Relaxed crystal structures

Ta3C2 (Immm), relaxed in r2SCAN:
{"group": "Immm", "cell": {"a": 3.093, "b": 4.47, "c": 9.299}, "sites": [["Ta", "2a", 0, 0, 0], ["Ta", "4i", 0, 0, 0.327], ["C", "4j", 0.5, 0, 0.1686]]}

Ta4NbRh (Cmmm), relaxed in r2SCAN:
{"group": "Cmmm", "cell": {"a": 4.555, "b": 9.889, "c": 4.564}, "sites": [["Ta", "4i", 0, 0.3353, 0], ["Ta", "4j", 0, 0.1622, 0.5], ["Nb", "2a", 0, 0, 0], ["Rh", "2c", 0.5, 0, 0.5]]}
